Relaxed surfaces of Ta5Si3 (I4/mcm)

Miller indices refer to the conventional cell with roughly a = 6.5 Å, c = 11.9 Å. A slab's termination, or an adsorbate's site, needn't be the most stable one. Unless it was free, the lattice is the bulk crystal's, which may come from another functional.

A (001) slab (12 Si and 20 Ta atoms), relaxed in r2SCAN with the first 16 atoms held:
32
Lattice="6.5283 0 0 0 6.5283 0 0 0 25.5681" pbc="T T F"
Si 0 0 6.413
Si 3.264 3.264 6.413
Ta 4.38 1.116 7.43
Ta 1.116 2.148 7.43
Ta 5.413 4.38 7.43
Ta 2.148 5.413 7.43
Ta 0 0 9.164
Si 2.418 0.846 9.164
Si 5.682 2.418 9.164
Ta 3.264 3.264 9.164
Si 0.846 4.11 9.164
Si 4.11 5.682 9.164
Ta 4.342 1.078 10.94
Ta 1.078 2.186 10.94
Ta 5.451 4.342 10.94
Ta 2.186 5.451 10.94
Si 0 0 12.134
Si 3.264 3.264 12.134
Ta 2.18 1.084 13.328
Ta 5.444 2.18 13.328
Ta 1.084 4.348 13.328
Ta 4.348 5.444 13.328
Si 4.1 0.836 15.103
Si 0.836 2.428 15.103
Si 5.693 4.1 15.103
Si 2.428 5.693 15.103
Ta 0 0 15.152
Ta 3.264 3.264 15.152
Ta 2.165 1.1 16.767
Ta 5.429 2.165 16.767
Ta 1.1 4.364 16.767
Ta 4.364 5.429 16.767

A (001) slab (12 Si and 20 Ta atoms), relaxed in r2SCAN with the first 16 atoms held:
32
Lattice="6.5283 0 0 0 6.5283 0 0 0 25.5681" pbc="T T F"
Ta 2.165 1.099 6.311
Ta 5.429 2.165 6.311
Ta 1.099 4.363 6.311
Ta 4.363 5.429 6.311
Ta 0 0 7.926
Ta 3.264 3.264 7.926
Si 4.102 0.837 7.975
Si 0.837 2.427 7.975
Si 5.691 4.102 7.975
Si 2.427 5.691 7.975
Ta 2.186 1.078 9.753
Ta 5.451 2.186 9.753
Ta 1.078 4.342 9.753
Ta 4.342 5.451 9.753
Si 0 0 10.94
Si 3.264 3.264 10.94
Ta 4.339 1.075 12.144
Ta 1.075 2.19 12.144
Ta 5.454 4.339 12.144
Ta 2.19 5.454 12.144
Ta 0 0 13.861
Si 2.431 0.833 13.931
Si 5.696 2.431 13.931
Ta 3.264 3.264 13.861
Si 0.833 4.097 13.931
Si 4.097 5.696 13.931
Ta 4.389 1.125 15.64
Ta 1.125 2.139 15.64
Ta 5.404 4.389 15.64
Ta 2.139 5.404 15.64
Si 0 0 16.643
Si 3.264 3.264 16.643

A (001) slab with N added as an adsorbate (1 N, 12 Si and 20 Ta atoms), relaxed in r2SCAN with the first 16 atoms held:
33
Lattice="6.5283 0 0 0 6.5283 0 0 0 25.5681" pbc="T T F"
Si 0 0 6.413
Si 3.264 3.264 6.413
Ta 4.38 1.116 7.43
Ta 1.116 2.148 7.43
Ta 5.413 4.38 7.43
Ta 2.148 5.413 7.43
Ta 0 0 9.164
Si 2.418 0.846 9.164
Si 5.682 2.418 9.164
Ta 3.264 3.264 9.164
Si 0.846 4.11 9.164
Si 4.11 5.682 9.164
Ta 4.342 1.078 10.94
Ta 1.078 2.186 10.94
Ta 5.451 4.342 10.94
Ta 2.186 5.451 10.94
Si 0.003 0.005 12.125
Si 3.269 3.267 12.125
Ta 2.17 1.116 13.327
Ta 5.434 2.17 13.342
Ta 1.045 4.309 13.291
Ta 4.381 5.435 13.326
Si 2.407 5.671 14.949
Ta 6.516 0.007 15.144
Si 4.076 0.811 15.142
Si 0.838 2.431 15.146
Ta 3.272 3.251 15.144
Si 5.696 4.102 15.147
Ta 2.093 0.921 16.847
Ta 5.412 2.148 16.755
Ta 1.199 4.462 16.83
Ta 4.185 5.357 16.848
N 2.459 5.723 17.835

A (001) slab with N added as an adsorbate (1 N, 12 Si and 20 Ta atoms), relaxed in r2SCAN with the first 16 atoms held:
33
Lattice="6.5283 0 0 0 6.5283 0 0 0 25.5681" pbc="T T F"
Si 0 0 6.413
Si 3.264 3.264 6.413
Ta 4.38 1.116 7.43
Ta 1.116 2.148 7.43
Ta 5.413 4.38 7.43
Ta 2.148 5.413 7.43
Ta 0 0 9.164
Si 2.418 0.846 9.164
Si 5.682 2.418 9.164
Ta 3.264 3.264 9.164
Si 0.846 4.11 9.164
Si 4.11 5.682 9.164
Ta 4.342 1.078 10.94
Ta 1.078 2.186 10.94
Ta 5.451 4.342 10.94
Ta 2.186 5.451 10.94
Si 0 0 12.12
Si 3.264 3.264 12.124
Ta 2.177 1.077 13.323
Ta 5.451 2.177 13.323
Ta 1.077 4.352 13.323
Ta 4.352 5.451 13.323
Ta 0 0 14.962
Si 4.051 0.876 15.114
Si 0.876 2.478 15.114
Si 5.652 4.051 15.114
Si 2.478 5.652 15.114
Ta 3.264 3.264 15.21
Ta 1.977 0.963 16.781
Ta 5.566 1.977 16.781
Ta 0.963 4.551 16.781
Ta 4.551 5.566 16.781
N 0 0 17.21
